Relaxed structures from a DFT study of the bcc Mo(110) / 45.5 O atoms per nm² / hcp Ru(0001) junction

They can include metastable forms and reference structures, such as a clean host or a free molecule. Learned potentials proposed many of the starting structures, and made any amorphous part.

The stack (Mo95O44Ru77), relaxed in r2SCAN under constraints:
216
Lattice="8.1495 0 0 1.4341 11.8579 0 0 0 42" pbc="T T F"
Mo 1.506 0.423 6.5
Mo 4.519 1.27 6.5
Mo 7.532 2.117 6.5
Mo 2.396 2.964 6.5
Mo 5.409 3.811 6.5
Mo 8.422 4.658 6.5
Mo 3.285 5.505 6.5
Mo 6.298 6.352 6.5
Mo 1.162 7.199 6.5
Mo 4.175 8.046 6.5
Mo 7.188 8.893 6.5
Mo 2.051 9.74 6.5
Mo 5.064 10.587 6.5
Mo 8.077 11.434 6.5
Mo 0 0 8.745
Mo 3.013 0.847 8.745
Mo 6.026 1.694 8.745
Mo 0.889 2.541 8.745
Mo 3.902 3.388 8.745
Mo 6.915 4.235 8.745
Mo 1.779 5.082 8.745
Mo 4.792 5.929 8.745
Mo 7.805 6.776 8.745
Mo 2.668 7.623 8.745
Mo 5.681 8.47 8.745
Mo 8.694 9.317 8.745
Mo 3.558 10.164 8.745
Mo 6.571 11.011 8.745
Mo 1.503 0.437 10.993
Mo 4.522 1.269 10.988
Mo 7.531 2.124 10.988
Mo 2.402 2.967 10.987
Mo 5.411 3.811 10.984
Mo 8.423 4.655 10.993
Mo 3.28 5.507 10.998
Mo 6.293 6.349 10.987
Mo 1.159 7.198 10.976
Mo 4.172 8.042 10.984
Mo 7.187 8.897 10.981
Mo 2.049 9.733 10.975
Mo 5.062 10.59 10.984
Mo 8.075 11.439 10.977
Mo 3.023 0.824 13.241
Mo 6.039 1.689 13.238
Mo 1.793 5.044 13.242
Mo 4.794 5.892 13.246
Mo 7.797 6.742 13.237
Mo 2.679 7.598 13.245
Mo 5.671 8.441 13.232
Mo 8.696 9.294 13.218
Mo 3.564 10.145 13.213
Mo 6.59 10.992 13.247
Mo 1.436 11.83 13.203
Mo 0.893 2.52 13.28
Mo 3.903 3.368 13.253
Mo 6.917 4.206 13.251
Mo 1.458 0.27 15.388
Mo 1.209 7.047 15.392
Mo 4.223 7.956 15.414
Mo 5.103 10.45 15.432
Mo 4.642 1.175 15.512
Mo 2.523 2.852 15.488
Mo 5.461 3.69 15.538
Mo 8.409 4.526 15.491
Mo 6.296 6.243 15.528
Mo 7.221 8.76 15.46
Mo 1.989 9.618 15.543
Mo 8.108 11.314 15.46
Mo 7.531 1.919 15.565
Mo 3.343 5.378 15.558
O 2.883 1.241 16.679
O 6.779 4.746 16.726
O 3.43 10.637 16.725
O 0.775 3.048 16.773
O 1.562 5.584 16.77
O 7.748 7.305 16.77
O 8.415 9.828 16.779
O 6.467 11.467 16.77
O 3.868 3.874 16.946
O 4.52 6.565 16.898
O 5.611 9.07 16.875
O 5.804 2.265 16.973
O 2.357 8.112 16.967
O 0.166 0.651 17.127
Mo 1.921 0.152 18.246
Mo 1.079 7.067 18.255
Mo 6.443 10.165 18.415
Mo 3.532 7.241 18.541
Mo 0.687 2.149 18.56
Mo 4.893 3.176 18.723
O 5.052 11.23 19.121
O 7.895 11.192 19.233
O 2.32 1.701 19.328
O 6.349 3.892 19.425
O 7.808 6.253 19.397
O 6.363 8.554 19.432
O 9.06 8.613 19.438
O 0.933 3.834 19.524
O 3.541 8.778 19.459
O 4.98 1.596 19.568
O 2.278 6.225 19.592
O 4.857 6.309 19.622
O 2.376 11.135 19.631
O 3.617 3.919 19.716
O 7.665 1.559 19.787
Mo 6.322 6.86 20.549
Mo 7.728 9.514 20.645
Mo 6.384 11.837 20.612
Mo 7.674 4.718 20.692
Mo 2.14 9.529 20.737
Mo 2.158 4.654 20.769
Mo 9.081 11.814 20.886
O 7.616 7.816 21.901
O 6.203 10.248 21.897
O 6.207 5.48 22.008
O 6.202 0.719 22.114
O 0.857 5.552 22.091
O 5.008 7.795 22.138
O 0.736 0.691 22.205
O 3.606 0.66 22.179
O 2.148 3.155 22.189
O 7.61 3.207 22.198
O 3.485 5.445 22.213
O 2.176 7.967 22.184
O 3.486 10.186 22.187
O 8.932 10.241 22.227
O 4.914 3.093 22.277
Mo 4.967 9.441 23.423
Mo 0.776 2.269 23.489
Mo 3.543 2.293 23.481
Mo 6.268 2.271 23.512
Mo 4.921 4.686 23.497
Mo 3.566 7.09 23.461
Mo 6.33 7.087 23.547
Mo 8.965 7.084 23.484
Mo 3.55 11.796 23.487
Mo 2.168 4.693 23.63
Mo 6.38 11.728 23.566
Ru 7.632 4.669 23.672
Mo 2.195 9.479 23.663
Ru 7.671 9.46 23.745
Ru 3.523 0.727 25.645
Ru 4.892 3.105 25.638
Ru 0.771 0.713 25.679
Ru 6.266 0.734 25.717
Ru 2.177 3.099 25.668
Ru 7.608 3.079 25.696
Ru 0.828 5.487 25.712
Ru 3.561 5.485 25.661
Ru 6.261 5.482 25.686
Ru 2.218 7.823 25.678
Ru 7.643 7.838 25.727
Ru 4.918 7.851 25.656
Ru 3.593 10.229 25.682
Ru 6.273 10.213 25.707
Ru 8.997 10.262 25.755
Ru 0.818 2.297 27.836
Ru 6.244 2.303 27.845
Ru 6.279 7.046 27.845
Ru 2.214 9.419 27.846
Ru 3.591 11.805 27.84
Ru 6.311 11.795 27.847
Ru 3.537 2.305 27.855
Ru 2.193 4.675 27.864
Ru 4.906 4.673 27.858
Ru 7.622 4.674 27.888
Ru 0.854 7.046 27.851
Ru 3.568 7.052 27.872
Ru 4.935 9.418 27.852
Ru 7.657 9.418 27.895
Ru 9.034 11.795 27.873
Ru 0.805 0.729 29.966
Ru 3.521 0.724 29.962
Ru 6.236 0.731 29.974
Ru 2.177 3.095 29.967
Ru 4.891 3.096 29.972
Ru 7.612 3.096 29.962
Ru 0.833 5.47 29.97
Ru 3.552 5.471 29.967
Ru 6.267 5.47 29.965
Ru 2.209 7.843 29.974
Ru 4.922 7.843 29.977
Ru 7.639 7.838 29.978
Ru 3.582 10.218 29.955
Ru 6.293 10.216 29.963
Ru 9.016 10.213 29.983
Ru 0.817 2.305 32.082
Ru 3.533 2.305 32.082
Ru 6.25 2.305 32.082
Ru 2.19 4.676 32.082
Ru 4.907 4.676 32.082
Ru 7.623 4.676 32.082
Ru 3.564 7.048 32.082
Ru 6.28 7.048 32.082
Ru 8.997 7.048 32.082
Ru 2.221 9.42 32.082
Ru 4.937 9.42 32.082
Ru 7.654 9.42 32.082
Ru 3.594 11.791 32.082
Ru 6.311 11.791 32.082
Ru 9.027 11.791 32.082
Ru 0.804 0.727 34.203
Ru 3.521 0.727 34.203
Ru 6.237 0.727 34.203
Ru 2.178 3.098 34.203
Ru 4.894 3.098 34.203
Ru 7.611 3.098 34.203
Ru 0.835 5.47 34.203
Ru 3.551 5.47 34.203
Ru 6.268 5.47 34.203
Ru 2.208 7.841 34.203
Ru 4.925 7.841 34.203
Ru 7.641 7.841 34.203
Ru 3.582 10.213 34.203
Ru 6.298 10.213 34.203
Ru 9.015 10.213 34.203

The stack (Mo96O44Ru76), relaxed in r2SCAN under constraints:
216
Lattice="8.1495 0 0 1.4341 11.8579 0 0 0 42" pbc="T T F"
Mo 1.506 0.423 6.5
Mo 4.519 1.27 6.5
Mo 7.532 2.117 6.5
Mo 2.396 2.964 6.5
Mo 5.409 3.811 6.5
Mo 8.422 4.658 6.5
Mo 3.285 5.505 6.5
Mo 6.298 6.352 6.5
Mo 1.162 7.199 6.5
Mo 4.175 8.046 6.5
Mo 7.188 8.893 6.5
Mo 2.051 9.74 6.5
Mo 5.064 10.587 6.5
Mo 8.077 11.434 6.5
Mo 0 0 8.745
Mo 3.013 0.847 8.745
Mo 6.026 1.694 8.745
Mo 0.889 2.541 8.745
Mo 3.902 3.388 8.745
Mo 6.915 4.235 8.745
Mo 1.779 5.082 8.745
Mo 4.792 5.929 8.745
Mo 7.805 6.776 8.745
Mo 2.668 7.623 8.745
Mo 5.681 8.47 8.745
Mo 8.694 9.317 8.745
Mo 3.558 10.164 8.745
Mo 6.571 11.011 8.745
Mo 1.504 0.435 10.995
Mo 4.523 1.266 10.993
Mo 7.533 2.123 10.988
Mo 2.402 2.966 10.988
Mo 5.413 3.811 10.984
Mo 8.423 4.657 10.994
Mo 3.279 5.509 10.999
Mo 6.291 6.351 10.989
Mo 1.158 7.198 10.977
Mo 4.17 8.044 10.986
Mo 7.187 8.898 10.983
Mo 2.047 9.734 10.977
Mo 5.058 10.59 10.986
Mo 8.075 11.438 10.977
Mo 6.044 1.687 13.234
Mo 3.904 3.371 13.249
Mo 6.922 4.208 13.25
Mo 1.792 5.052 13.243
Mo 4.795 5.891 13.244
Mo 7.797 6.747 13.243
Mo 2.674 7.604 13.25
Mo 5.665 8.442 13.237
Mo 8.694 9.292 13.219
Mo 3.561 10.151 13.222
Mo 1.44 11.831 13.209
Mo 3.025 0.825 13.25
Mo 0.895 2.524 13.28
Mo 6.59 10.988 13.254
Mo 1.456 0.278 15.406
Mo 1.197 7.058 15.41
Mo 4.236 7.969 15.396
Mo 5.083 10.454 15.446
Mo 8.078 11.306 15.437
Mo 4.645 1.177 15.501
Mo 2.513 2.853 15.482
Mo 5.485 3.686 15.507
Mo 8.419 4.539 15.5
Mo 3.331 5.387 15.543
Mo 6.304 6.251 15.534
Mo 7.206 8.76 15.48
Mo 7.555 1.907 15.574
Mo 1.969 9.64 15.559
O 2.902 1.266 16.699
O 6.768 4.746 16.733
O 0.773 3.061 16.782
O 1.571 5.604 16.789
O 7.743 7.31 16.797
O 8.35 9.849 16.83
O 3.408 10.652 16.753
O 6.465 11.489 16.773
O 3.894 3.879 16.887
O 4.514 6.569 16.877
O 5.593 9.076 16.895
O 5.857 2.269 16.98
O 2.339 8.142 16.981
O 0.229 0.687 17.201
Mo 1.967 0.164 18.26
Mo 1.094 7.115 18.279
Mo 6.534 10.162 18.39
Mo 3.559 7.285 18.533
Mo 0.674 2.178 18.582
Mo 5.018 3.207 18.61
O 5.097 11.206 19.093
O 7.97 11.136 19.312
O 7.832 6.297 19.435
O 2.33 1.715 19.456
O 0.939 3.886 19.485
O 6.404 3.906 19.457
O 3.631 4.132 19.519
O 6.441 8.605 19.471
O 9.102 8.634 19.512
O 3.587 8.808 19.453
O 5.03 1.552 19.55
O 2.295 6.312 19.623
O 4.907 6.389 19.609
O 2.438 11.155 19.676
O 7.711 1.557 19.829
Mo 6.353 6.906 20.584
Mo 6.425 11.732 20.615
Mo 3.615 2.504 20.712
Mo 7.693 4.746 20.694
Mo 2.176 4.729 20.756
Mo 7.791 9.506 20.785
Mo 2.201 9.552 20.785
Mo 9.142 11.773 20.934
O 3.535 0.779 21.907
O 6.216 5.478 21.984
O 7.63 7.835 22.006
O 6.215 0.681 22.137
O 0.881 5.569 22.089
O 5.033 7.811 22.15
O 6.31 10.26 22.051
O 2.189 3.13 22.182
O 4.899 3.096 22.181
O 7.648 3.207 22.197
O 3.516 5.461 22.219
O 2.205 7.977 22.222
O 3.54 10.197 22.225
O 0.774 0.689 22.253
O 9.011 10.217 22.279
Mo 0.794 2.276 23.519
Mo 6.304 2.294 23.496
Mo 4.959 4.703 23.487
Mo 3.595 7.102 23.469
Mo 8.989 7.114 23.513
Mo 5.02 9.436 23.457
Mo 3.636 11.816 23.497
Mo 3.595 2.256 23.587
Mo 2.207 4.715 23.639
Mo 6.342 7.08 23.564
Ru 7.67 4.665 23.704
Mo 2.183 9.492 23.705
Mo 6.492 11.685 23.652
Ru 0.83 0.718 25.665
Ru 3.583 0.732 25.675
Ru 6.323 0.728 25.696
Ru 2.226 3.104 25.682
Ru 4.944 3.121 25.662
Ru 7.649 3.081 25.711
Ru 0.867 5.503 25.717
Ru 3.605 5.497 25.671
Ru 6.301 5.484 25.702
Ru 2.251 7.836 25.69
Ru 4.972 7.874 25.656
Ru 7.69 7.918 25.671
Ru 3.654 10.241 25.681
Ru 6.373 10.201 25.711
Ru 9.008 10.261 25.735
Ru 0.865 2.303 27.839
Ru 6.29 2.31 27.846
Ru 0.885 7.061 27.841
Ru 6.332 7.06 27.844
Ru 2.258 9.439 27.837
Ru 3.637 11.813 27.842
Ru 3.589 2.31 27.867
Ru 2.239 4.687 27.862
Ru 4.952 4.689 27.861
Ru 7.67 4.689 27.888
Ru 3.61 7.064 27.856
Ru 4.986 9.433 27.851
Ru 7.71 9.428 27.884
Ru 6.364 11.8 27.855
Ru 9.088 11.796 27.872
Ru 0.853 0.738 29.971
Ru 3.567 0.735 29.97
Ru 6.287 0.742 29.962
Ru 2.223 3.108 29.969
Ru 4.939 3.107 29.977
Ru 7.659 3.107 29.962
Ru 0.881 5.484 29.968
Ru 3.597 5.484 29.967
Ru 6.312 5.483 29.966
Ru 7.686 7.85 29.977
Ru 2.255 7.854 29.958
Ru 4.97 7.853 29.961
Ru 3.629 10.225 29.959
Ru 6.34 10.226 29.965
Ru 9.064 10.223 29.981
Ru 0.864 2.316 32.08
Ru 3.581 2.316 32.08
Ru 6.297 2.316 32.08
Ru 2.238 4.687 32.08
Ru 4.954 4.687 32.08
Ru 7.671 4.687 32.08
Ru 0.895 7.059 32.08
Ru 3.611 7.059 32.08
Ru 6.328 7.059 32.08
Ru 2.268 9.43 32.08
Ru 4.985 9.43 32.08
Ru 7.701 9.43 32.08
Ru 3.641 11.802 32.08
Ru 6.358 11.802 32.08
Ru 9.075 11.802 32.08
Ru 0.852 0.738 34.201
Ru 3.568 0.738 34.201
Ru 6.285 0.738 34.201
Ru 2.225 3.109 34.201
Ru 4.942 3.109 34.201
Ru 7.658 3.109 34.201
Ru 0.882 5.481 34.201
Ru 3.599 5.481 34.201
Ru 6.315 5.481 34.201
Ru 2.256 7.852 34.201
Ru 4.972 7.852 34.201
Ru 7.689 7.852 34.201
Ru 3.629 10.224 34.201
Ru 6.346 10.224 34.201
Ru 9.062 10.224 34.201

The stack (Mo94O44Ru75), relaxed in r2SCAN under constraints:
213
Lattice="8.1495 0 0 1.4341 11.8579 0 0 0 42" pbc="T T F"
Mo 1.506 0.423 6.5
Mo 4.519 1.27 6.5
Mo 7.532 2.117 6.5
Mo 2.396 2.964 6.5
Mo 5.409 3.811 6.5
Mo 8.422 4.658 6.5
Mo 3.285 5.505 6.5
Mo 6.298 6.352 6.5
Mo 1.162 7.199 6.5
Mo 4.175 8.046 6.5
Mo 7.188 8.893 6.5
Mo 2.051 9.74 6.5
Mo 5.064 10.587 6.5
Mo 8.077 11.434 6.5
Mo 0 0 8.745
Mo 3.013 0.847 8.745
Mo 6.026 1.694 8.745
Mo 0.889 2.541 8.745
Mo 3.902 3.388 8.745
Mo 6.915 4.235 8.745
Mo 1.779 5.082 8.745
Mo 4.792 5.929 8.745
Mo 7.805 6.776 8.745
Mo 2.668 7.623 8.745
Mo 5.681 8.47 8.745
Mo 8.694 9.317 8.745
Mo 3.558 10.164 8.745
Mo 6.571 11.011 8.745
Mo 1.51 0.431 10.988
Mo 4.52 1.266 11.008
Mo 7.524 2.119 10.994
Mo 2.392 2.966 10.986
Mo 5.405 3.805 10.984
Mo 8.424 4.655 10.99
Mo 3.285 5.504 10.987
Mo 6.296 6.355 10.986
Mo 1.161 7.204 10.976
Mo 4.175 8.053 10.991
Mo 7.201 8.901 10.979
Mo 2.056 9.747 10.979
Mo 5.081 10.587 10.971
Mo 8.091 11.438 10.997
Mo 3.017 0.817 13.243
Mo 3.926 3.362 13.245
Mo 6.93 4.216 13.229
Mo 1.794 5.06 13.224
Mo 4.796 5.88 13.241
Mo 7.794 6.76 13.233
Mo 2.675 7.586 13.215
Mo 5.668 8.444 13.232
Mo 8.684 9.309 13.239
Mo 3.532 10.175 13.22
Mo 6.58 10.989 13.242
Mo 6.053 1.66 13.252
Mo 0.919 2.493 13.279
Mo 1.449 11.851 13.272
Mo 2.49 2.808 15.448
Mo 8.437 4.545 15.442
Mo 1.224 7.133 15.402
Mo 4.259 7.981 15.38
Mo 2.077 9.694 15.384
Mo 5.155 10.534 15.386
Mo 4.561 1.177 15.505
Mo 7.592 1.912 15.454
Mo 5.488 3.683 15.524
Mo 3.316 5.36 15.54
Mo 6.285 6.244 15.504
Mo 7.225 8.824 15.507
Mo 8.142 11.293 15.625
O 3.397 10.733 16.494
O 2.946 1.36 16.718
O 0.767 3 16.668
O 6.813 4.745 16.684
O 1.556 5.607 16.744
O 7.709 7.29 16.744
O 4.493 6.566 16.84
O 5.447 9.057 16.807
O 6.36 11.537 16.808
O 3.965 3.934 16.939
O 8.101 0.584 16.967
O 5.787 2.26 16.954
O 2.301 8.168 16.972
O 7.997 9.816 17.103
Mo 1.787 0.102 17.986
Mo 1.023 7.064 18.235
Mo 0.519 2.088 18.448
Mo 6.424 10.126 18.369
Mo 3.483 7.228 18.484
Mo 4.834 3.105 18.65
O 4.844 11.139 18.984
O 2.142 1.605 19.173
O 7.791 11.171 19.327
O 4.827 1.493 19.428
O 6.255 3.831 19.387
O 7.778 6.199 19.374
O 6.335 8.521 19.381
O 8.991 8.577 19.437
O 3.512 8.725 19.435
O 2.26 11.087 19.442
O 0.833 3.745 19.457
O 2.229 6.189 19.524
O 4.833 6.266 19.531
O 3.519 3.84 19.602
O 7.535 1.491 19.685
Mo 6.133 11.69 20.413
Mo 6.266 6.799 20.499
Mo 2.081 4.606 20.653
Mo 7.62 4.643 20.688
Mo 2.09 9.525 20.665
Mo 7.662 9.49 20.656
Mo 9.137 11.76 20.824
O 6.09 0.636 21.844
O 7.539 7.783 21.861
O 6.152 10.191 21.859
O 3.509 0.611 22.035
O 2.089 3.125 22.04
O 7.563 3.127 22.019
O 6.203 5.427 21.958
O 0.779 5.485 22.008
O 4.94 7.737 22
O 2.11 7.926 22.044
O 0.742 0.668 22.055
O 4.847 3.069 22.088
O 3.426 5.405 22.052
O 3.445 10.161 22.079
O 8.905 10.208 22.15
Mo 0.691 2.307 23.341
Mo 3.491 2.252 23.298
Mo 6.23 2.277 23.304
Mo 4.877 4.64 23.34
Mo 3.499 7.041 23.299
Mo 4.92 9.367 23.305
Mo 6.273 7.034 23.438
Mo 8.886 7.066 23.352
Mo 6.373 11.691 23.389
Mo 3.514 11.77 23.38
Mo 2.067 4.667 23.478
Mo 2.084 9.425 23.541
Ru 0.711 0.703 25.484
Ru 3.49 0.708 25.472
Ru 6.209 0.686 25.498
Ru 2.115 3.079 25.51
Ru 4.855 3.092 25.466
Ru 7.554 3.118 25.489
Ru 0.725 5.449 25.535
Ru 6.242 5.422 25.519
Ru 3.508 5.469 25.499
Ru 2.152 7.804 25.526
Ru 4.869 7.846 25.502
Ru 7.593 7.88 25.493
Ru 3.549 10.201 25.516
Ru 6.275 10.183 25.515
Ru 8.908 10.237 25.548
Ru 0.755 2.278 27.643
Ru 3.487 2.288 27.649
Ru 3.539 11.793 27.649
Ru 6.203 2.283 27.652
Ru 2.133 4.664 27.666
Ru 4.861 4.666 27.663
Ru 7.568 4.658 27.702
Ru 3.514 7.031 27.671
Ru 6.232 7.023 27.658
Ru 8.936 7.024 27.659
Ru 2.153 9.412 27.658
Ru 4.895 9.408 27.673
Ru 7.61 9.407 27.695
Ru 6.263 11.771 27.656
Ru 8.988 11.77 27.687
Ru 0.756 0.711 29.782
Ru 3.469 0.711 29.777
Ru 6.185 0.714 29.769
Ru 2.127 3.078 29.766
Ru 4.84 3.078 29.769
Ru 7.56 3.078 29.772
Ru 0.783 5.454 29.786
Ru 3.501 5.452 29.779
Ru 6.213 5.453 29.782
Ru 2.156 7.824 29.773
Ru 4.871 7.825 29.777
Ru 7.588 7.824 29.775
Ru 3.531 10.2 29.769
Ru 6.242 10.199 29.779
Ru 8.965 10.197 29.793
Ru 0.765 2.287 31.891
Ru 3.482 2.287 31.891
Ru 6.198 2.287 31.891
Ru 2.139 4.659 31.891
Ru 4.855 4.659 31.891
Ru 7.572 4.659 31.891
Ru 3.512 7.03 31.891
Ru 6.229 7.03 31.891
Ru 8.945 7.03 31.891
Ru 2.169 9.402 31.891
Ru 4.886 9.402 31.891
Ru 7.602 9.402 31.891
Ru 3.543 11.773 31.891
Ru 6.259 11.773 31.891
Ru 8.976 11.773 31.891
Ru 0.753 0.709 34.012
Ru 3.469 0.709 34.012
Ru 6.186 0.709 34.012
Ru 2.126 3.081 34.012
Ru 4.843 3.081 34.012
Ru 7.559 3.081 34.012
Ru 0.783 5.452 34.012
Ru 3.5 5.452 34.012
Ru 6.216 5.452 34.012
Ru 2.157 7.824 34.012
Ru 4.873 7.824 34.012
Ru 7.59 7.824 34.012
Ru 3.53 10.195 34.012
Ru 6.247 10.195 34.012
Ru 8.963 10.195 34.012

The stack (Mo98O44Ru75, net moment 0.4 μB), relaxed in r2SCAN under constraints:
217
Lattice="8.1495 0 0 1.4341 11.8579 0 0 0 42" pbc="T T F"
Mo 1.506 0.423 6.5
Mo 4.519 1.27 6.5
Mo 7.532 2.117 6.5
Mo 2.396 2.964 6.5
Mo 5.409 3.811 6.5
Mo 8.422 4.658 6.5
Mo 3.285 5.505 6.5
Mo 6.298 6.352 6.5
Mo 1.162 7.199 6.5
Mo 4.175 8.046 6.5
Mo 7.188 8.893 6.5
Mo 2.051 9.74 6.5
Mo 5.064 10.587 6.5
Mo 8.077 11.434 6.5
Mo 0 0 8.745
Mo 3.013 0.847 8.745
Mo 6.026 1.694 8.745
Mo 0.889 2.541 8.745
Mo 3.902 3.388 8.745
Mo 6.915 4.235 8.745
Mo 1.779 5.082 8.745
Mo 4.792 5.929 8.745
Mo 7.805 6.776 8.745
Mo 2.668 7.623 8.745
Mo 5.681 8.47 8.745
Mo 8.694 9.317 8.745
Mo 3.558 10.164 8.745
Mo 6.571 11.011 8.745
Mo 1.498 0.428 10.985
Mo 4.518 1.277 10.982
Mo 7.533 2.124 10.989
Mo 2.404 2.961 10.983
Mo 5.411 3.825 10.984
Mo 8.424 4.653 10.992
Mo 3.282 5.514 10.998
Mo 6.297 6.347 10.986
Mo 1.157 7.203 10.992
Mo 4.174 8.042 10.986
Mo 7.187 8.889 10.983
Mo 2.053 9.73 10.978
Mo 5.061 10.596 10.982
Mo 8.079 11.429 10.982
Mo 6.034 1.68 13.203
Mo 0.896 2.52 13.248
Mo 3.907 3.375 13.241
Mo 1.774 5.054 13.246
Mo 7.801 6.744 13.242
Mo 5.683 8.435 13.206
Mo 3.546 10.141 13.237
Mo 6.594 10.979 13.199
Mo 1.465 11.824 13.227
Mo 3.032 0.824 13.26
Mo 6.909 4.229 13.256
Mo 4.801 5.886 13.262
Mo 2.65 7.595 13.281
Mo 8.701 9.296 13.26
Mo 4.517 1.157 15.366
Mo 7.63 2.039 15.358
Mo 7.247 8.772 15.43
Mo 5.044 10.444 15.393
Mo 1.559 0.296 15.541
Mo 2.438 2.852 15.524
Mo 8.456 4.558 15.538
Mo 3.337 5.331 15.481
Mo 6.324 6.252 15.545
Mo 1.157 7.076 15.51
Mo 4.178 7.936 15.46
Mo 8.141 11.366 15.466
Mo 5.468 3.583 15.608
Mo 2.09 9.642 15.608
O 4.592 6.459 16.713
O 8.476 9.819 16.706
O 6.471 11.558 16.68
O 7.968 0.593 16.799
O 0.699 2.999 16.8
O 1.707 5.622 16.83
O 2.536 8.005 16.814
O 3.556 10.732 16.839
O 3.009 1.428 16.859
O 3.782 3.844 16.855
O 6.767 4.738 16.876
O 5.422 9.012 16.871
O 7.432 7.398 16.956
O 5.856 2.41 17.523
Mo 5.371 10.693 18.187
Mo 7.762 1.885 18.383
Mo 2.807 6.437 18.39
Mo 3.909 2.414 18.539
Mo 6.619 8.582 18.513
Mo 6.515 4.048 18.723
O 4.069 5.518 18.974
O 3.987 0.582 19.36
O 1.171 0.908 19.416
O 1.423 10.244 19.407
O 6.901 10.27 19.415
O 1.432 5.765 19.549
O 6.725 0.848 19.626
O 2.508 3.255 19.581
O 8.086 3.406 19.637
O 6.857 5.648 19.614
O 2.711 7.896 19.621
O 5.332 7.97 19.591
O 8.093 8.023 19.632
O 4.122 10.254 19.572
O 5.155 3.42 19.873
Mo 2.612 1.527 20.656
Mo 5.184 1.625 20.703
Mo 8.262 10.999 20.709
Mo 2.672 11.145 20.678
Mo 1.283 4.24 20.789
Mo 8.124 6.385 20.804
Mo 3.942 8.785 20.841
Mo 1.319 8.773 20.868
O 1.268 2.478 22.133
O 5.332 0.039 22.18
O 8.048 0.05 22.199
O 2.59 0.058 22.224
O 3.917 2.408 22.194
O 6.569 2.401 22.231
O 8.049 4.836 22.233
O 8.094 9.559 22.185
O 5.316 4.842 22.347
O 2.565 4.854 22.289
O 1.274 7.194 22.259
O 6.793 7.16 22.268
O 3.971 7.279 22.297
O 5.299 9.513 22.277
O 2.621 9.607 22.292
Mo 8.011 1.656 23.539
Mo 3.956 4.046 23.58
Mo 6.663 4.019 23.579
Mo 5.355 6.409 23.57
Mo 2.605 6.463 23.634
Mo 6.761 8.773 23.577
Mo 5.38 11.115 23.597
Mo 2.574 1.642 23.663
Mo 5.314 1.619 23.665
Mo 1.255 4.039 23.702
Mo 8.093 6.469 23.73
Mo 3.972 8.777 23.749
Mo 2.629 11.123 23.726
Mo 8.135 11.07 23.685
Ru 6.678 2.454 25.748
Ru 5.328 4.823 25.739
Ru 2.595 0.091 25.788
Ru 5.305 0.075 25.78
Ru 8.009 0.094 25.793
Ru 1.227 2.435 25.774
Ru 3.948 2.453 25.77
Ru 2.622 4.826 25.771
Ru 8.029 4.813 25.793
Ru 1.283 7.246 25.814
Ru 3.987 7.185 25.81
Ru 6.702 7.213 25.791
Ru 8.106 9.537 25.803
Ru 2.608 9.554 25.835
Ru 5.386 9.573 25.779
Ru 2.597 1.66 27.971
Ru 5.314 1.657 27.969
Ru 8.023 1.665 27.97
Ru 1.257 4.029 27.967
Ru 3.973 4.029 27.967
Ru 6.682 4.025 27.967
Ru 2.619 6.396 27.964
Ru 5.347 6.391 27.962
Ru 8.069 6.399 27.963
Ru 1.283 8.771 27.999
Ru 4.001 8.781 27.966
Ru 6.725 8.781 27.964
Ru 2.664 11.143 27.966
Ru 5.376 11.144 27.969
Ru 8.089 11.134 27.965
Ru 2.585 0.079 30.076
Ru 5.301 0.08 30.075
Ru 8.017 0.081 30.069
Ru 1.24 2.45 30.075
Ru 6.673 2.449 30.076
Ru 3.957 2.452 30.076
Ru 2.615 4.823 30.074
Ru 5.331 4.824 30.074
Ru 8.045 4.823 30.073
Ru 1.272 7.19 30.085
Ru 3.991 7.193 30.066
Ru 6.702 7.194 30.068
Ru 2.647 9.568 30.084
Ru 5.363 9.564 30.074
Ru 8.077 9.569 30.084
Ru 2.597 1.658 32.187
Ru 5.314 1.658 32.187
Ru 8.03 1.658 32.187
Ru 1.254 4.03 32.187
Ru 3.971 4.03 32.187
Ru 6.687 4.03 32.187
Ru 2.628 6.401 32.187
Ru 5.344 6.401 32.187
Ru 8.061 6.401 32.187
Ru 1.284 8.773 32.187
Ru 4.001 8.773 32.187
Ru 6.717 8.773 32.187
Ru 2.658 11.144 32.187
Ru 5.374 11.144 32.187
Ru 8.091 11.144 32.187
Ru 2.585 0.08 34.308
Ru 5.301 0.08 34.308
Ru 8.018 0.08 34.308
Ru 1.242 2.452 34.308
Ru 3.958 2.452 34.308
Ru 6.675 2.452 34.308
Ru 2.615 4.823 34.308
Ru 5.332 4.823 34.308
Ru 8.048 4.823 34.308
Ru 1.272 7.195 34.308
Ru 3.988 7.195 34.308
Ru 6.705 7.195 34.308
Ru 2.645 9.566 34.308
Ru 5.362 9.566 34.308
Ru 8.078 9.566 34.308
